Relaxed structures: Fm-3m SrF2(110) on P3221 SiO2(10-11)

4 cells of SrF2(110) on 3 of SiO2(10-11), with [1-1-2] along [2-1-1-3]; the film is strained by +3.4% and +2.6% in the plane and −2.5% along its normal. The learned potential PET-MAD placed the film on the substrate, for up to three pairs of terminations. DFT then relaxed up to 6 Å on each side of the interface, with the rest of the substrate held and the rest of the film rigid, and the same atoms of each slab alone.

The interface (72 F, 108 O, 54 Si and 36 Sr atoms), relaxed in r2SCAN+rVV10:
270
Lattice="2.437 6.8404 0 -12.185 6.8404 0 0 0 50.4" pbc="T T F"
O -8.968 6.982 6.94
O -4.094 6.982 6.94
O 0.78 6.982 6.94
O -6.568 5.485 7.086
O -1.694 5.485 7.086
O -9.005 12.325 7.086
Si -7.606 6.693 7.55
Si -2.732 6.693 7.55
Si 2.142 6.693 7.55
O -3.172 3.316 7.672
O -10.483 10.157 7.672
O -5.609 10.157 7.672
Si -6.869 4.304 8.13
Si -1.995 4.304 8.13
Si -9.306 11.144 8.13
O -11.675 7.887 8.284
O -6.801 7.887 8.284
O -1.927 7.887 8.284
Si -4.204 2.579 8.677
Si 0.67 2.579 8.677
O -5.615 3.442 8.694
O -0.741 3.442 8.694
Si -6.641 9.419 8.677
O -8.052 10.282 8.694
O -7.765 5.482 9.128
O -2.891 5.482 9.128
O -10.202 12.323 9.128
O -3.419 2.608 10.126
O -10.73 9.449 10.126
O -5.856 9.449 10.126
Si -8.576 5.924 10.519
Si -3.702 5.924 10.519
Si 1.172 5.924 10.519
O -8.772 7.538 10.498
O -3.898 7.538 10.498
O 0.976 7.538 10.498
O -5.158 5.261 10.72
O -0.284 5.261 10.72
O -7.595 12.101 10.72
Si -2.355 1.904 11.137
Si -9.666 8.745 11.137
Si -4.792 8.745 11.137
O -1.33 3.045 11.715
O -7.618 5.372 11.694
O -2.744 5.372 11.694
O -8.641 9.886 11.715
O -3.767 9.886 11.715
O -10.055 12.213 11.694
Si -6.179 4.657 11.842
Si -1.305 4.657 11.842
Si -8.616 11.497 11.842
O -10.51 8.105 12.352
O -5.636 8.105 12.352
O -0.762 8.105 12.352
O -5.636 5.041 13.31
O -0.762 5.041 13.31
O -8.073 11.881 13.31
Si -11.053 8.488 13.82
Si -6.179 8.488 13.82
Si -1.305 8.488 13.82
O -3.767 3.26 13.947
O 1.107 3.26 13.947
O -6.204 10.1 13.947
O -0.345 1.033 14.015
O -7.656 7.874 14.015
O -2.782 7.874 14.015
Si -4.701 4.455 14.492
Si 0.173 4.455 14.492
Si -7.138 11.295 14.492
O -8.641 5.65 15.037
O -3.767 5.65 15.037
O 1.107 5.65 15.037
O -10.093 7.877 14.969
O -5.219 7.877 14.969
O -0.345 7.877 14.969
Si -8.616 7.262 15.164
Si -3.742 7.262 15.164
Si 1.132 7.262 15.164
O -5.636 3.869 15.674
O -0.762 3.869 15.674
O -8.073 10.709 15.674
O -0.762 0.805 16.632
O -8.073 7.645 16.632
O -3.199 7.645 16.632
Si -6.179 4.253 17.142
Si -1.305 4.253 17.142
Si -8.616 11.093 17.142
O -2.782 3.638 17.337
O -6.204 5.864 17.269
O -1.33 5.864 17.269
O -10.093 10.478 17.337
O -5.219 10.478 17.337
O -8.641 12.705 17.269
Si -12.012 7.059 17.814
Si -7.138 7.059 17.814
Si -2.264 7.059 17.814
O -5.219 3.641 18.29
O -0.345 3.641 18.29
O -7.656 10.481 18.29
O -11.078 8.255 18.359
O -6.204 8.255 18.359
O -1.33 8.255 18.359
Si -3.742 3.026 18.485
Si -11.053 9.866 18.485
Si -6.179 9.866 18.485
O -8.073 6.474 18.995
O -3.199 6.474 18.995
O 1.675 6.474 18.995
O -3.199 3.41 19.953
O -10.51 10.25 19.953
O -5.636 10.25 19.953
Si -8.591 6.849 20.48
Si -3.715 6.87 20.472
Si 1.16 6.866 20.474
O -1.325 1.637 20.624
O -0.324 6.263 20.633
O -8.622 8.468 20.561
O -3.719 8.489 20.565
O -5.188 6.285 20.745
O -10.048 6.215 20.75
Si -2.246 2.857 21.134
Si -9.574 9.641 21.122
Si -4.65 9.687 21.099
O -1.279 4.037 21.641
O -7.612 6.278 21.627
O -2.75 6.251 21.604
O 2.123 6.261 21.623
O -6.172 4.038 21.674
O -8.663 10.837 21.694
Si -1.268 5.648 21.789
Si -6.15 5.648 21.882
Si -8.608 12.447 21.878
O -10.486 8.956 22.284
O -5.588 9.094 22.291
O -3.187 2.373 22.35
O -0.727 6.042 23.244
O -5.674 5.979 23.383
O -8.124 12.753 23.389
O 1.072 4.154 23.733
Si -11.1 9.392 23.712
Si -6.113 9.63 23.701
Si -3.808 2.585 23.814
O -2.793 8.606 23.793
O -6.021 11.219 23.838
O -0.338 1.822 23.961
O -7.645 9.206 23.957
O -4.035 4.122 24.203
Si 0.062 5.246 24.439
Si -9.441 5.511 24.512
O -8.445 6.81 24.644
Si -5.022 5.321 24.745
O -2.827 1.869 24.903
Si -3.803 8.164 24.946
Si -8.574 8.36 24.927
O -10.117 8.826 24.907
O -5.21 8.959 24.894
Si -1.379 1.188 25.008
O 1.05 6.434 25.03
O -3.99 6.59 25.218
O -0.849 4.522 25.473
O -5.973 4.9 25.917
O -7.519 11.962 25.956
F -3.081 8.7 26.294
F -0.833 1.522 26.509
F -8.146 8.594 26.464
Sr -5.387 10.702 27.218
Sr -10.293 7.134 27.507
Sr -0.755 3.854 27.668
F -3.129 4.356 27.807
Sr -3.238 6.692 27.762
F -0.866 6.264 27.852
F -5.141 8.244 27.9
F -10.827 9.463 27.888
F -8.339 6.005 28.127
F -6.974 9.862 29.329
F -9.296 13.098 29.253
F -6.672 4.201 29.363
Sr -6.781 7.264 29.422
Sr -9.353 10.478 29.537
F -1.894 2.662 29.592
Sr -4.368 3.584 29.65
Sr 0.424 7.069 29.627
F -9.214 8.039 29.604
F -2.069 7.974 29.568
F 0.539 4.616 29.694
F -4.519 6.092 29.715
Sr -5.616 10.547 31.395
F -0.671 1.055 31.546
F -8.014 6.22 31.461
Sr -10.447 7.077 31.503
F -5.632 8.033 31.495
F -10.516 9.627 31.548
F -8.083 11.41 31.487
Sr -0.724 3.641 31.568
F -3.111 4.499 31.55
F -0.808 6.244 31.556
Sr -3.232 7.104 31.576
F -3.217 9.626 31.607
F -1.983 2.802 33.515
Sr -4.397 3.668 33.515
F -6.81 4.536 33.515
F 0.501 4.536 33.515
F -4.42 6.222 33.515
Sr -6.834 7.088 33.515
Sr 0.477 7.088 33.515
F -9.247 7.956 33.515
F -1.936 7.956 33.515
F -6.857 9.642 33.515
Sr -9.271 10.509 33.515
F -9.294 13.062 33.515
F -0.718 1.116 35.505
Sr -0.742 3.668 35.505
F -3.155 4.536 35.505
F -8.076 6.222 35.505
F -0.765 6.222 35.505
Sr -10.49 7.088 35.505
Sr -3.179 7.088 35.505
F -5.592 7.956 35.505
F -10.513 9.642 35.505
F -3.202 9.642 35.505
Sr -5.616 10.509 35.505
F -8.029 11.376 35.505
F -1.983 2.802 37.495
Sr -4.397 3.668 37.495
F -6.81 4.536 37.495
F 0.501 4.536 37.495
F -4.42 6.222 37.495
Sr -6.834 7.088 37.495
Sr 0.477 7.088 37.495
F -9.247 7.956 37.495
F -1.936 7.956 37.495
F -6.857 9.642 37.495
Sr -9.271 10.509 37.495
F -9.294 13.062 37.495
F -0.72 1.114 39.496
Sr -0.743 3.669 39.457
F -3.157 4.534 39.496
F -8.067 6.224 39.496
F -0.756 6.224 39.496
Sr -10.491 7.09 39.457
Sr -3.18 7.09 39.457
F -5.594 7.954 39.496
F -10.504 9.644 39.496
F -3.193 9.644 39.496
Sr -5.617 10.51 39.457
F -8.031 11.375 39.496
F -1.983 2.796 41.449
F -6.807 4.536 41.448
F 0.504 4.536 41.448
F -4.42 6.216 41.449
F -9.244 7.956 41.448
F -1.933 7.956 41.448
F -6.858 9.636 41.449
F -9.294 13.057 41.449
Sr -4.397 3.666 41.553
Sr -6.834 7.086 41.553
Sr 0.477 7.086 41.553
Sr -9.271 10.507 41.553
Sr -0.739 3.664 43.299
Sr -10.487 7.084 43.299
Sr -3.176 7.084 43.299
Sr -5.613 10.504 43.299
F -0.626 1.172 43.433
F -3.063 4.592 43.433
F -8.161 6.156 43.428
F -0.85 6.156 43.428
F -5.5 8.012 43.433
F -10.598 9.577 43.428
F -3.287 9.577 43.428
F -7.937 11.432 43.433

The strained slab of Fm-3m SrF2(110) alone (72 F and 36 Sr atoms), relaxed in r2SCAN+rVV10:
108
Lattice="2.437 6.8404 0 -12.185 6.8404 0 0 0 30.24" pbc="T T F"
F -0.63 1.173 7.192
F -3.068 4.593 7.192
F -8.164 6.156 7.196
F -0.855 6.158 7.195
F -5.505 8.018 7.191
F -10.602 9.578 7.196
F -3.29 9.577 7.196
F -7.941 11.433 7.194
Sr -0.742 3.665 7.326
Sr -10.491 7.085 7.326
Sr -3.179 7.085 7.325
Sr -5.616 10.503 7.326
Sr -4.4 3.667 9.068
Sr -6.838 7.087 9.068
Sr 0.475 7.088 9.069
Sr -9.274 10.508 9.068
F -1.987 2.797 9.176
F -6.809 4.537 9.177
F 0.501 4.538 9.177
F -4.423 6.218 9.176
F -9.245 7.957 9.176
F -1.935 7.958 9.176
F -6.86 9.637 9.178
F -9.296 13.057 9.177
F -0.724 1.114 11.131
F -3.162 4.535 11.131
F -8.072 6.224 11.13
F -0.762 6.224 11.129
F -5.598 7.954 11.13
F -10.509 9.643 11.13
F -3.199 9.644 11.13
F -8.035 11.375 11.13
Sr -0.746 3.669 11.17
Sr -10.492 7.089 11.17
Sr -3.183 7.09 11.17
Sr -5.619 10.509 11.17
F -1.987 2.803 13.131
Sr -4.401 3.669 13.131
F -6.814 4.537 13.131
F 0.497 4.537 13.131
F -4.424 6.223 13.131
Sr -6.838 7.089 13.131
Sr 0.473 7.089 13.131
F -9.251 7.957 13.131
F -1.94 7.957 13.131
F -6.861 9.643 13.131
Sr -9.275 10.51 13.131
F -9.298 13.063 13.131
F -0.721 1.116 15.121
Sr -0.745 3.669 15.121
F -3.158 4.537 15.121
F -8.079 6.223 15.121
F -0.768 6.223 15.121
Sr -10.493 7.089 15.121
Sr -3.182 7.089 15.121
F -5.595 7.957 15.121
F -10.516 9.643 15.121
F -3.205 9.643 15.121
Sr -5.619 10.51 15.121
F -8.032 11.377 15.121
F -1.987 2.803 17.111
Sr -4.401 3.669 17.111
F -6.814 4.537 17.111
F 0.497 4.537 17.111
F -4.424 6.223 17.111
Sr -6.838 7.089 17.111
Sr 0.473 7.089 17.111
F -9.251 7.957 17.111
F -1.94 7.957 17.111
F -6.861 9.643 17.111
Sr -9.275 10.51 17.111
F -9.298 13.063 17.111
F -0.724 1.115 19.112
Sr -0.746 3.67 19.073
F -3.16 4.535 19.112
F -8.071 6.225 19.113
F -0.76 6.225 19.113
Sr -10.494 7.091 19.073
Sr -3.183 7.091 19.073
F -5.598 7.955 19.112
F -10.508 9.645 19.113
F -3.197 9.645 19.113
Sr -5.62 10.511 19.073
F -8.034 11.376 19.112
F -1.987 2.797 21.065
F -6.81 4.537 21.064
F 0.501 4.537 21.064
F -4.424 6.217 21.065
F -9.247 7.957 21.064
F -1.936 7.957 21.064
F -6.861 9.637 21.065
F -9.298 13.058 21.065
Sr -4.4 3.667 21.17
Sr -6.837 7.087 21.17
Sr 0.474 7.087 21.17
Sr -9.274 10.508 21.17
Sr -0.743 3.664 22.915
Sr -10.491 7.085 22.915
Sr -3.179 7.085 22.915
Sr -5.617 10.505 22.915
F -0.629 1.173 23.049
F -3.067 4.593 23.049
F -8.164 6.157 23.044
F -0.853 6.157 23.044
F -5.503 8.013 23.049
F -10.601 9.578 23.044
F -3.29 9.578 23.044
F -7.94 11.433 23.049
